Relaxed surfaces of Ti6Ga18TaZn3 (P4mm)

Miller indices refer to the conventional cell with roughly a = 3.8 Å, c = 28.9 Å. A slab's termination, or an adsorbate's site, needn't be the most stable one. Unless it was free, the lattice is the bulk crystal's, which may come from another functional.

A (001) slab (18 Ga, 1 Ta, 6 Ti and 3 Zn atoms), relaxed in RPBE with the first 20 atoms held:
28
Lattice="3.9138 0 0 0 3.9138 0 0 0 42.363" pbc="T T F"
Zn 0 0 11.592
Ti 1.957 1.957 11.607
Ga 1.957 0 13.599
Ga 0 1.957 13.599
Zn 0 0 15.6
Ti 1.957 1.957 15.587
Ga 1.957 0 17.583
Ga 0 1.957 17.583
Ti 1.957 1.957 19.501
Zn 0 0 19.653
Ga 1.957 0 21.678
Ga 0 1.957 21.678
Ga 1.957 1.957 23.827
Ti 0 0 23.938
Ga 1.957 0 26.095
Ga 0 1.957 26.095
Ga 0 0 28.289
Ta 1.957 1.957 28.334
Ga 1.957 0 30.537
Ga 0 1.957 30.537
Ga 0 0 7.282
Ti 1.957 1.957 7.733
Ga 1.957 0 9.601
Ga 0 1.957 9.601
Ti 0 0 32.691
Ga 1.957 1.957 32.817
Ga 1.957 0 34.97
Ga 0 1.957 34.97

A (001) slab with H added as an adsorbate (36 Ga, 1 H, 2 Ta, 12 Ti and 6 Zn atoms), relaxed in RPBE with the first 48 atoms held:
57
Lattice="3.9138 3.9138 0 -3.9138 3.9138 0 0 0 42.363" pbc="T T F"
Ga 0 1.957 6.143
Ga -1.957 3.914 6.143
Ga 1.957 3.914 6.143
Ga 0 5.871 6.143
Ga -1.957 1.957 8.296
Ga 1.957 1.957 8.296
Ti 0 0 8.422
Ti 0 3.914 8.422
Ga 0 1.957 10.576
Ga -1.957 3.914 10.576
Ga 1.957 3.914 10.576
Ga 0 5.871 10.576
Ga 0 0 12.824
Ta -1.957 1.957 12.779
Ta 1.957 1.957 12.779
Ga 0 3.914 12.824
Ga 0 1.957 15.018
Ga -1.957 3.914 15.018
Ga 1.957 3.914 15.018
Ga 0 5.871 15.018
Ti 0 0 17.175
Ti 0 3.914 17.175
Ga -1.957 1.957 17.286
Ga 1.957 1.957 17.286
Ga 0 1.957 19.435
Ga -1.957 3.914 19.435
Ga 1.957 3.914 19.435
Ga 0 5.871 19.435
Zn 0 0 21.46
Zn 0 3.914 21.46
Ti -1.957 1.957 21.612
Ti 1.957 1.957 21.612
Ga 0 1.957 23.53
Ga -1.957 3.914 23.53
Ga 1.957 3.914 23.53
Ga 0 5.871 23.53
Zn 0 0 25.513
Ti -1.957 1.957 25.526
Ti 1.957 1.957 25.526
Zn 0 3.914 25.513
Ga 0 1.957 27.514
Ga -1.957 3.914 27.514
Ga 1.957 3.914 27.514
Ga 0 5.871 27.514
Zn 0 0 29.521
Ti -1.957 1.957 29.506
Ti 1.957 1.957 29.506
Zn 0 3.914 29.521
Ga 0.001 1.929 31.526
Ga -1.933 3.914 31.457
Ga 1.937 3.914 31.507
Ga 0.001 5.899 31.526
Ti -1.951 2.066 33.42
Ti -1.951 5.762 33.42
Ga 0.13 3.914 33.813
Ga 3.687 3.914 33.95
H -2.284 3.914 34.277

A (001) slab with H added as an adsorbate (36 Ga, 1 H, 2 Ta, 12 Ti and 6 Zn atoms), relaxed in RPBE with the first 48 atoms held:
57
Lattice="3.9138 3.9138 0 -3.9138 3.9138 0 0 0 42.363" pbc="T T F"
Ga 0 1.957 6.143
Ga -1.957 3.914 6.143
Ga 1.957 3.914 6.143
Ga 0 5.871 6.143
Ga -1.957 1.957 8.296
Ga 1.957 1.957 8.296
Ti 0 0 8.422
Ti 0 3.914 8.422
Ga 0 1.957 10.576
Ga -1.957 3.914 10.576
Ga 1.957 3.914 10.576
Ga 0 5.871 10.576
Ga 0 0 12.824
Ta -1.957 1.957 12.779
Ta 1.957 1.957 12.779
Ga 0 3.914 12.824
Ga 0 1.957 15.018
Ga -1.957 3.914 15.018
Ga 1.957 3.914 15.018
Ga 0 5.871 15.018
Ti 0 0 17.175
Ti 0 3.914 17.175
Ga -1.957 1.957 17.286
Ga 1.957 1.957 17.286
Ga 0 1.957 19.435
Ga -1.957 3.914 19.435
Ga 1.957 3.914 19.435
Ga 0 5.871 19.435
Zn 0 0 21.46
Zn 0 3.914 21.46
Ti -1.957 1.957 21.612
Ti 1.957 1.957 21.612
Ga 0 1.957 23.53
Ga -1.957 3.914 23.53
Ga 1.957 3.914 23.53
Ga 0 5.871 23.53
Zn 0 0 25.513
Ti -1.957 1.957 25.526
Ti 1.957 1.957 25.526
Zn 0 3.914 25.513
Ga 0 1.957 27.514
Ga -1.957 3.914 27.514
Ga 1.957 3.914 27.514
Ga 0 5.871 27.514
Zn 0 0 29.521
Ti -1.957 1.957 29.506
Ti 1.957 1.957 29.506
Zn 0 3.914 29.521
Ga 0.001 1.957 31.507
Ga -1.956 3.913 31.52
Ga 1.958 3.914 31.52
Ga 0.001 5.871 31.459
Ti -1.845 5.871 33.42
Ti 1.847 5.871 33.421
Ga 0.002 0.169 33.89
Ga 0.002 3.745 33.89
H 0.001 5.871 34.318

A (001) slab with H added as an adsorbate (36 Ga, 1 H, 2 Ta, 12 Ti and 6 Zn atoms), relaxed in RPBE with the first 48 atoms held:
57
Lattice="3.9138 3.9138 0 -3.9138 3.9138 0 0 0 42.363" pbc="T T F"
Ga 0 0 6.032
Ga 0 3.914 6.032
Ti -1.957 1.957 6.483
Ti 1.957 1.957 6.483
Ga 0 1.957 8.351
Ga -1.957 3.914 8.351
Ga 1.957 3.914 8.351
Ga 0 5.871 8.351
Zn 0 0 10.342
Zn 0 3.914 10.342
Ti -1.957 1.957 10.357
Ti 1.957 1.957 10.357
Ga 0 1.957 12.349
Ga -1.957 3.914 12.349
Ga 1.957 3.914 12.349
Ga 0 5.871 12.349
Ti -1.957 1.957 14.337
Ti 1.957 1.957 14.337
Zn 0 0 14.35
Zn 0 3.914 14.35
Ga 0 1.957 16.333
Ga -1.957 3.914 16.333
Ga 1.957 3.914 16.333
Ga 0 5.871 16.333
Ti -1.957 1.957 18.251
Ti 1.957 1.957 18.251
Zn 0 0 18.403
Zn 0 3.914 18.403
Ga 0 1.957 20.428
Ga -1.957 3.914 20.428
Ga 1.957 3.914 20.428
Ga 0 5.871 20.428
Ga -1.957 1.957 22.577
Ga 1.957 1.957 22.577
Ti 0 0 22.688
Ti 0 3.914 22.688
Ga 0 1.957 24.845
Ga -1.957 3.914 24.845
Ga 1.957 3.914 24.845
Ga 0 5.871 24.845
Ga 0 0 27.039
Ga 0 3.914 27.039
Ta -1.957 1.957 27.084
Ta 1.957 1.957 27.084
Ga 0 1.957 29.287
Ga -1.957 3.914 29.287
Ga 1.957 3.914 29.287
Ga 0 5.871 29.287
Ti -3.802 3.914 31.461
Ti -0.117 3.914 31.468
Ga 1.954 2.079 31.556
Ga 1.954 5.749 31.556
Ga -0.011 1.95 33.517
Ga -0.011 5.877 33.517
Ga -1.97 3.914 33.744
Ga 1.941 3.914 34.022
H -1.938 3.914 35.323

A (117) slab (72 Ga, 4 Ta, 24 Ti and 12 Zn atoms), relaxed in RPBE with the first 56 atoms held:
112
Lattice="5.535 0 0 2.7675 35.3648 0 0 0 22.287" pbc="T T F"
Ti 2.767 18.017 9.765
Zn 5.535 18.145 9.849
Ga 4.151 20.597 9.8
Ga 6.919 20.597 9.8
Ga 5.535 23.153 9.82
Zn 2.767 13.238 9.944
Ti 5.535 13.227 9.937
Ga 1.384 15.655 9.872
Ga 4.151 15.655 9.872
Ti 2.767 23.245 9.881
Ga 4.151 25.808 9.904
Ga 6.919 25.808 9.904
Ga 5.535 28.401 9.948
Ga 1.384 10.805 10.005
Ga 4.151 10.805 10.005
Ta 2.767 28.439 9.973
Ga 4.151 31.04 10.022
Ga 6.919 31.04 10.022
Ga 1.384 0.853 10.104
Ga 4.151 0.853 10.104
Ga 2.767 3.387 10.11
Ga 1.384 5.962 10.142
Ga 4.151 5.962 10.142
Ti 2.767 8.381 10.072
Zn 5.535 8.368 10.063
Ti 2.767 33.638 10.07
Ga 5.535 33.625 10.061
Ti 5.535 3.535 10.206
Ti 5.535 16.501 12.081
Ga 4.151 19.081 12.116
Ga 6.919 19.081 12.116
Ga 2.767 21.637 12.135
Ga 1.384 14.139 12.188
Ga 4.151 14.139 12.188
Zn 2.767 16.629 12.164
Ti 5.535 21.729 12.196
Ga 4.151 24.292 12.22
Ga 6.919 24.292 12.22
Ga 1.384 9.289 12.32
Ga 4.151 9.289 12.32
Ti 2.767 11.711 12.252
Zn 5.535 11.722 12.259
Ga 2.767 26.885 12.264
Ta 5.535 26.923 12.289
Ga 4.151 29.524 12.338
Ga 6.919 29.524 12.338
Ga 5.535 1.871 12.425
Zn 2.767 6.852 12.379
Ti 5.535 6.865 12.387
Ga 2.767 32.109 12.377
Ti 5.535 32.122 12.385
Ga 4.151 34.701 12.42
Ga 6.919 34.701 12.42
Ti 2.767 2.019 12.522
Ga 1.384 4.446 12.457
Ga 4.151 4.446 12.457
Zn 5.535 14.806 7.286
Ga 1.382 17.207 7.271
Ga 4.153 17.207 7.271
Zn 2.767 19.806 7.301
Zn 2.767 10 7.431
Ga 1.393 12.382 7.405
Ga 4.142 12.382 7.405
Ga 2.767 24.799 7.354
Ga 2.767 29.978 7.368
Ga 5.535 5.042 7.526
Ga 1.393 7.563 7.52
Ga 4.142 7.563 7.52
Ga 4.185 22.141 7.46
Ga 6.885 22.141 7.46
Ti 5.535 19.602 7.581
Ga 4.205 27.368 7.598
Ga 6.865 27.368 7.598
Ga 2.767 35.288 7.552
Ti 2.767 14.836 7.743
Ti 5.535 24.702 7.711
Ga 4.215 32.533 7.707
Ga 6.855 32.533 7.707
Ga 1.431 2.47 7.795
Ga 4.104 2.47 7.795
Ta 5.535 29.927 7.828
Ti 5.535 9.969 7.871
Ti 5.535 35.123 7.899
Ti 2.767 5.086 8.014
Ti 2.767 14.952 14.314
Ti 2.767 20.219 14.336
Ta 2.767 25.423 14.419
Ti 5.535 10.105 14.451
Ga 1.446 17.447 14.471
Ga 4.089 17.447 14.471
Ga 4.083 22.826 14.517
Ga 6.987 22.826 14.517
Ti 2.767 30.638 14.538
Ti 5.535 0.464 14.632
Ti 2.767 5.232 14.582
Ga 5.535 19.875 14.578
Ga 4.089 27.973 14.635
Ga 6.981 27.973 14.635
Ga 4.097 33.207 14.745
Ga 6.973 33.207 14.745
Ga 1.374 12.555 14.81
Ga 4.161 12.555 14.81
Zn 5.535 15.006 14.757
Ga 1.394 7.699 14.924
Ga 4.141 7.699 14.924
Zn 2.767 10.107 14.888
Ga 5.535 25.354 14.874
Ga 5.535 30.496 14.883
Ga 2.767 0.297 14.972
Zn 5.535 5.27 15.042
Ga 1.368 2.885 15.072
Ga 4.167 2.885 15.072

A (117) slab (72 Ga, 4 Ta, 24 Ti and 12 Zn atoms), relaxed in RPBE with the first 56 atoms held:
112
Lattice="5.535 0 0 2.7675 35.3648 0 0 0 22.287" pbc="T T F"
Zn 5.535 14.806 6.036
Ga 1.382 17.207 6.021
Ga 4.153 17.207 6.021
Zn 2.767 19.806 6.051
Ga 2.767 24.799 6.104
Ga 2.767 29.978 6.118
Zn 2.767 10 6.181
Ga 1.393 12.382 6.155
Ga 4.142 12.382 6.155
Ga 4.185 22.141 6.21
Ga 6.885 22.141 6.21
Ga 5.535 5.042 6.276
Ga 1.393 7.563 6.27
Ga 4.142 7.563 6.27
Ti 5.535 19.602 6.331
Ga 4.205 27.368 6.348
Ga 6.865 27.368 6.348
Ga 2.767 35.288 6.302
Ga 1.431 2.47 6.545
Ga 4.104 2.47 6.545
Ti 2.767 14.836 6.493
Ti 5.535 24.702 6.461
Ga 4.215 32.533 6.457
Ga 6.855 32.533 6.457
Ti 5.535 9.969 6.621
Ta 5.535 29.927 6.578
Ti 5.535 35.123 6.649
Ti 2.767 5.086 6.764
Ti 2.767 18.017 8.515
Ga 1.384 15.655 8.622
Ga 4.151 15.655 8.622
Zn 5.535 18.145 8.599
Ga 4.151 20.597 8.55
Ga 6.919 20.597 8.55
Ti 2.767 23.245 8.631
Ga 5.535 23.153 8.57
Zn 2.767 13.238 8.694
Ti 5.535 13.227 8.687
Ga 4.151 25.808 8.654
Ga 6.919 25.808 8.654
Ta 2.767 28.439 8.723
Ga 5.535 28.401 8.698
Ti 2.767 8.381 8.822
Zn 5.535 8.368 8.813
Ga 1.384 10.805 8.755
Ga 4.151 10.805 8.755
Ga 4.151 31.04 8.772
Ga 6.919 31.04 8.772
Ti 2.767 33.638 8.82
Ga 5.535 33.625 8.811
Ga 1.384 0.853 8.854
Ga 4.151 0.853 8.854
Ga 2.767 3.387 8.86
Ga 1.384 5.962 8.892
Ga 4.151 5.962 8.892
Ti 5.535 3.535 8.956
Ga 2.767 21.793 10.843
Ti 5.535 16.463 10.869
Zn 2.767 16.567 10.895
Ga 4.121 19.063 10.872
Ga 6.949 19.063 10.872
Ti 2.767 11.612 10.99
Ga 1.364 14.032 11.009
Ga 4.171 14.032 11.009
Ga 4.163 24.417 10.979
Ga 6.907 24.417 10.979
Ga 2.767 27.054 10.982
Ti 5.535 6.796 11.093
Zn 5.535 11.685 11.115
Ta 5.535 27.003 11.061
Ga 4.157 29.606 11.075
Ga 6.913 29.606 11.075
Ga 2.767 32.31 11.122
Zn 2.767 6.837 11.246
Ga 1.407 9.198 11.165
Ga 4.128 9.198 11.165
Ti 5.535 21.712 11.232
Ti 5.535 32.151 11.209
Ga 4.176 34.789 11.204
Ga 6.894 34.789 11.204
Ti 2.767 1.995 11.25
Ga 5.535 1.993 11.253
Ga 1.365 4.406 11.299
Ga 4.17 4.406 11.299
Ti 2.767 20.323 13.019
Ti 2.767 14.919 13.089
Ta 2.767 25.553 13.145
Ga 1.453 17.383 13.249
Ga 4.082 17.383 13.249
Ti 2.767 30.737 13.242
Ti 5.535 10.057 13.268
Ga 5.535 19.704 13.287
Ga 4.077 22.985 13.281
Ga 6.993 22.985 13.281
Ti 5.535 0.493 13.415
Ti 2.767 5.21 13.413
Ga 4.083 28.075 13.393
Ga 6.987 28.075 13.393
Zn 5.535 14.949 13.539
Ga 4.095 33.273 13.519
Ga 6.975 33.273 13.519
Ga 1.38 12.506 13.613
Ga 4.155 12.506 13.613
Ga 5.535 25.482 13.634
Ga 5.535 30.523 13.617
Ga 1.388 7.653 13.744
Ga 4.147 7.653 13.744
Zn 2.767 10.069 13.696
Ga 2.767 0.345 13.778
Ga 1.373 2.873 13.891
Ga 4.162 2.873 13.891
Zn 5.535 5.26 13.862

A (117) slab (72 Ga, 4 Ta, 24 Ti and 12 Zn atoms), relaxed in RPBE with the first 56 atoms held:
112
Lattice="5.535 0 0 2.7675 35.3648 0 0 0 22.287" pbc="T T F"
Ga 1.368 2.885 5.965
Ga 4.167 2.885 5.965
Zn 5.535 5.27 5.995
Ga 2.767 0.297 6.065
Ga 1.394 7.699 6.113
Ga 4.141 7.699 6.113
Zn 2.767 10.107 6.149
Ga 1.374 12.555 6.227
Ga 4.161 12.555 6.227
Ga 5.535 25.354 6.163
Ga 5.535 30.496 6.154
Zn 5.535 15.006 6.28
Ga 4.097 33.207 6.292
Ga 6.973 33.207 6.292
Ti 5.535 0.464 6.405
Ga 4.089 27.973 6.402
Ga 6.981 27.973 6.402
Ti 2.767 5.232 6.455
Ga 5.535 19.875 6.459
Ga 4.083 22.826 6.52
Ga 6.987 22.826 6.52
Ti 2.767 30.638 6.499
Ti 5.535 10.105 6.587
Ga 1.446 17.447 6.566
Ga 4.089 17.447 6.566
Ta 2.767 25.423 6.618
Ti 2.767 14.952 6.723
Ti 2.767 20.219 6.701
Ti 2.767 2.019 8.515
Ga 5.535 1.871 8.612
Ga 1.384 4.446 8.58
Ga 4.151 4.446 8.58
Ti 5.535 6.865 8.65
Ga 4.151 34.701 8.617
Ga 6.919 34.701 8.617
Zn 2.767 6.852 8.658
Ga 1.384 9.289 8.717
Ga 4.151 9.289 8.717
Ta 5.535 26.923 8.748
Ga 4.151 29.524 8.699
Ga 6.919 29.524 8.699
Ga 2.767 32.109 8.661
Ti 5.535 32.122 8.652
Ti 2.767 11.711 8.785
Zn 5.535 11.722 8.778
Ga 1.384 14.139 8.849
Ga 4.151 14.139 8.849
Ti 5.535 21.729 8.841
Ga 4.151 24.292 8.817
Ga 6.919 24.292 8.817
Ga 2.767 26.885 8.773
Zn 2.767 16.629 8.873
Ga 4.151 19.081 8.921
Ga 6.919 19.081 8.921
Ga 2.767 21.637 8.902
Ti 5.535 16.501 8.956
Ti 5.535 3.53 10.801
Ga 1.416 0.859 10.909
Ga 4.119 0.859 10.909
Ga 2.767 3.441 10.876
Ga 5.535 33.488 10.923
Ga 1.361 6.042 10.975
Ga 4.174 6.042 10.975
Ti 2.767 8.465 10.953
Ga 5.535 28.274 11.035
Ga 4.138 30.925 11.03
Ga 6.932 30.925 11.03
Zn 5.535 8.398 11.074
Ga 1.405 10.892 11.129
Ga 4.13 10.892 11.129
Ti 5.535 13.303 11.074
Ga 4.144 25.735 11.126
Ga 6.926 25.735 11.126
Ta 2.767 28.35 11.092
Zn 2.767 13.253 11.203
Ga 1.359 15.706 11.249
Ga 4.176 15.706 11.249
Ga 5.535 22.998 11.205
Ti 2.767 23.202 11.209
Ti 2.767 33.625 11.228
Zn 5.535 18.108 11.267
Ga 4.125 20.568 11.282
Ga 6.945 20.568 11.282
Ti 2.767 18.063 11.368
Ti 2.767 5.093 13.048
Ti 5.535 35.038 13.051
Ga 1.449 2.546 13.248
Ga 4.086 2.546 13.248
Ti 5.535 10.01 13.235
Ta 5.535 29.801 13.188
Ti 5.535 24.623 13.292
Ga 4.225 32.38 13.332
Ga 6.845 32.38 13.332
Ga 5.535 0.194 13.382
Ti 2.767 14.872 13.362
Ga 4.212 27.27 13.433
Ga 6.858 27.27 13.433
Ga 5.535 5.064 13.537
Ti 5.535 19.604 13.493
Ga 1.4 7.602 13.566
Ga 4.135 7.602 13.566
Ga 4.19 22.118 13.627
Ga 6.88 22.118 13.627
Zn 2.767 10.042 13.661
Ga 1.387 12.432 13.701
Ga 4.148 12.432 13.701
Ga 2.767 24.754 13.676
Ga 2.767 29.86 13.681
Zn 5.535 14.832 13.821
Zn 2.767 19.819 13.839
Ga 1.381 17.232 13.851
Ga 4.154 17.232 13.851

A (117) slab with H added as an adsorbate (72 Ga, 1 H, 4 Ta, 24 Ti and 12 Zn atoms), relaxed in RPBE with the first 56 atoms held:
113
Lattice="5.535 0 0 2.7675 35.3648 0 0 0 22.287" pbc="T T F"
Zn 5.535 14.806 6.036
Ga 1.382 17.207 6.021
Ga 4.153 17.207 6.021
Zn 2.767 19.806 6.051
Ga 2.767 24.799 6.104
Ga 2.767 29.978 6.118
Zn 2.767 10 6.181
Ga 1.393 12.382 6.155
Ga 4.142 12.382 6.155
Ga 4.185 22.141 6.21
Ga 6.885 22.141 6.21
Ga 5.535 5.042 6.276
Ga 1.393 7.563 6.27
Ga 4.142 7.563 6.27
Ti 5.535 19.602 6.331
Ga 4.205 27.368 6.348
Ga 6.865 27.368 6.348
Ga 2.767 35.288 6.302
Ga 1.431 2.47 6.545
Ga 4.104 2.47 6.545
Ti 2.767 14.836 6.493
Ti 5.535 24.702 6.461
Ga 4.215 32.533 6.457
Ga 6.855 32.533 6.457
Ti 5.535 9.969 6.621
Ta 5.535 29.927 6.578
Ti 5.535 35.123 6.649
Ti 2.767 5.086 6.764
Ti 2.767 18.017 8.515
Ga 1.384 15.655 8.622
Ga 4.151 15.655 8.622
Zn 5.535 18.145 8.599
Ga 4.151 20.597 8.55
Ga 6.919 20.597 8.55
Ti 2.767 23.245 8.631
Ga 5.535 23.153 8.57
Zn 2.767 13.238 8.694
Ti 5.535 13.227 8.687
Ga 4.151 25.808 8.654
Ga 6.919 25.808 8.654
Ta 2.767 28.439 8.723
Ga 5.535 28.401 8.698
Ti 2.767 8.381 8.822
Zn 5.535 8.368 8.813
Ga 1.384 10.805 8.755
Ga 4.151 10.805 8.755
Ga 4.151 31.04 8.772
Ga 6.919 31.04 8.772
Ti 2.767 33.638 8.82
Ga 5.535 33.625 8.811
Ga 1.384 0.853 8.854
Ga 4.151 0.853 8.854
Ga 2.767 3.387 8.86
Ga 1.384 5.962 8.892
Ga 4.151 5.962 8.892
Ti 5.535 3.535 8.956
Ga 2.766 21.808 10.843
Ti 5.536 16.46 10.871
Zn 2.768 16.567 10.895
Ga 4.12 19.065 10.867
Ga 6.953 19.065 10.867
Ti 2.767 11.611 10.99
Ga 1.365 14.032 11.008
Ga 4.171 14.032 11.008
Ga 4.184 24.404 10.976
Ga 6.888 24.404 10.974
Ga 2.769 27.033 10.981
Ti 5.535 6.797 11.092
Zn 5.535 11.684 11.115
Ta 5.536 26.998 11.09
Ga 4.152 29.607 11.067
Ga 6.919 29.607 11.067
Ga 2.769 32.307 11.118
Ti 2.768 1.999 11.249
Zn 2.767 6.838 11.244
Ga 1.406 9.199 11.163
Ga 4.129 9.199 11.162
Ti 5.534 21.704 11.215
Ti 5.536 32.157 11.205
Ga 4.177 34.789 11.204
Ga 6.895 34.789 11.202
Ga 5.535 1.992 11.253
Ga 1.364 4.406 11.298
Ga 4.171 4.406 11.298
Ti 2.772 20.327 13.009
Ti 2.768 14.917 13.089
Ga 1.454 17.381 13.246
Ga 4.083 17.383 13.245
Ta 2.769 25.561 13.227
Ti 2.769 30.737 13.24
Ti 5.535 10.058 13.265
Ga 5.537 19.701 13.281
Ga 4.078 22.984 13.272
Ga 6.991 22.985 13.271
Ti 5.536 0.492 13.414
Ti 2.768 5.21 13.41
Ga 4.084 28.104 13.376
Ga 6.988 28.104 13.374
Zn 5.535 14.947 13.535
Ga 4.097 33.272 13.516
Ga 6.975 33.273 13.514
Ga 1.379 12.505 13.613
Ga 4.156 12.505 13.615
Ga 5.536 30.533 13.611
Ga 1.389 7.653 13.74
Ga 4.146 7.652 13.737
Zn 2.767 10.07 13.698
Ga 5.536 25.422 13.694
Ga 2.769 0.341 13.78
Ga 1.373 2.871 13.887
Ga 4.164 2.872 13.888
Zn 5.535 5.26 13.862
H 2.77 25.726 15.023

A (117) slab with H added as an adsorbate (72 Ga, 1 H, 4 Ta, 24 Ti and 12 Zn atoms), relaxed in RPBE with the first 56 atoms held:
113
Lattice="5.535 0 0 2.7675 35.3648 0 0 0 22.287" pbc="T T F"
Ga 1.368 2.885 5.965
Ga 4.167 2.885 5.965
Zn 5.535 5.27 5.995
Ga 2.767 0.297 6.065
Ga 1.394 7.699 6.113
Ga 4.141 7.699 6.113
Zn 2.767 10.107 6.149
Ga 1.374 12.555 6.227
Ga 4.161 12.555 6.227
Ga 5.535 25.354 6.163
Ga 5.535 30.496 6.154
Zn 5.535 15.006 6.28
Ga 4.097 33.207 6.292
Ga 6.973 33.207 6.292
Ti 5.535 0.464 6.405
Ga 4.089 27.973 6.402
Ga 6.981 27.973 6.402
Ti 2.767 5.232 6.455
Ga 5.535 19.875 6.459
Ga 4.083 22.826 6.52
Ga 6.987 22.826 6.52
Ti 2.767 30.638 6.499
Ti 5.535 10.105 6.587
Ga 1.446 17.447 6.566
Ga 4.089 17.447 6.566
Ta 2.767 25.423 6.618
Ti 2.767 14.952 6.723
Ti 2.767 20.219 6.701
Ti 2.767 2.019 8.515
Ga 5.535 1.871 8.612
Ga 1.384 4.446 8.58
Ga 4.151 4.446 8.58
Ti 5.535 6.865 8.65
Ga 4.151 34.701 8.617
Ga 6.919 34.701 8.617
Zn 2.767 6.852 8.658
Ga 1.384 9.289 8.717
Ga 4.151 9.289 8.717
Ta 5.535 26.923 8.748
Ga 4.151 29.524 8.699
Ga 6.919 29.524 8.699
Ga 2.767 32.109 8.661
Ti 5.535 32.122 8.652
Ti 2.767 11.711 8.785
Zn 5.535 11.722 8.778
Ga 1.384 14.139 8.849
Ga 4.151 14.139 8.849
Ti 5.535 21.729 8.841
Ga 4.151 24.292 8.817
Ga 6.919 24.292 8.817
Ga 2.767 26.885 8.773
Zn 2.767 16.629 8.873
Ga 4.151 19.081 8.921
Ga 6.919 19.081 8.921
Ga 2.767 21.637 8.902
Ti 5.535 16.501 8.956
Ti 5.534 3.527 10.801
Ga 1.414 0.86 10.905
Ga 4.117 0.859 10.905
Ga 2.767 3.442 10.877
Ga 5.534 33.471 10.921
Ga 1.361 6.041 10.971
Ga 4.174 6.041 10.97
Ti 2.768 8.465 10.953
Ga 5.53 28.291 11.038
Ga 4.109 30.93 11.037
Ga 6.937 30.935 11.024
Zn 5.536 8.397 11.074
Ga 1.405 10.89 11.127
Ga 4.131 10.89 11.127
Ti 5.535 13.301 11.072
Ga 4.152 25.733 11.117
Ga 6.92 25.733 11.118
Ta 2.763 28.357 11.119
Zn 2.768 13.252 11.202
Ga 1.358 15.705 11.246
Ga 4.178 15.705 11.246
Ga 5.537 23.002 11.197
Ti 2.769 23.2 11.208
Ti 2.768 33.635 11.22
Zn 5.536 18.112 11.262
Ga 4.125 20.57 11.284
Ga 6.946 20.569 11.283
Ti 2.768 18.058 11.373
Ti 2.767 5.097 13.047
Ti 5.533 35.027 13.038
Ga 4.088 2.556 13.25
Ti 5.535 10.011 13.231
Ga 1.449 2.553 13.25
Ti 5.54 24.622 13.285
Ta 5.538 29.794 13.274
Ga 4.233 32.387 13.328
Ga 6.853 32.379 13.321
Ga 5.533 0.199 13.369
Ti 2.768 14.875 13.358
Ga 6.859 27.24 13.411
Ga 4.215 27.254 13.419
Ga 5.535 5.07 13.535
Ti 5.535 19.602 13.495
Ga 1.4 7.603 13.568
Ga 4.136 7.604 13.565
Ga 4.193 22.122 13.62
Ga 6.882 22.12 13.618
Zn 2.768 10.042 13.665
Ga 1.389 12.434 13.697
Ga 4.147 12.433 13.7
Ga 2.774 24.764 13.666
Ga 2.766 29.925 13.737
Zn 5.536 14.831 13.824
Ga 4.156 17.233 13.849
Zn 2.767 19.823 13.841
Ga 1.38 17.234 13.852
H 5.542 29.684 15.075
